Relaxed structures from a DFT study of gaseous InCl(OH2); name: aquachloroindium

They can include metastable forms and fragments. An ion may have rearranged or come apart. Learned potentials proposed many of the starting structures.

The neutral form of InCl(OH2) (1 Cl, 2 H, 1 In and 1 O atoms, singlet), relaxed in ωB97X-D3(BJ):
5
pbc="F F F"
In 1.031 -1.472 0.797
Cl 0.167 -1.454 -1.514
O -0.442 0.752 0.547
H -0.163 1.672 0.549
H -0.593 0.502 -0.379

The cation of InCl(OH2) (1 Cl, 2 H, 1 In and 1 O atoms, charge +1, doublet), relaxed in ωB97X-D3(BJ):
5
pbc="F F F"
In 0.724 -0.456 -1.344
Cl -1.11 0.576 -2.227
O 0.238 -0.11 0.838
H 0.711 -0.377 1.637
H -0.563 0.368 1.097

The anion of InCl(OH2) (1 Cl, 2 H, 1 In and 1 O atoms, charge -1, doublet), relaxed in ωB97X-D3(BJ):
5
pbc="F F F"
In 1.997 0.139 -1.192
Cl 0.052 -1.554 -1.235
O -0.972 0.578 1.079
H -0.132 1.016 0.876
H -0.944 -0.179 0.473
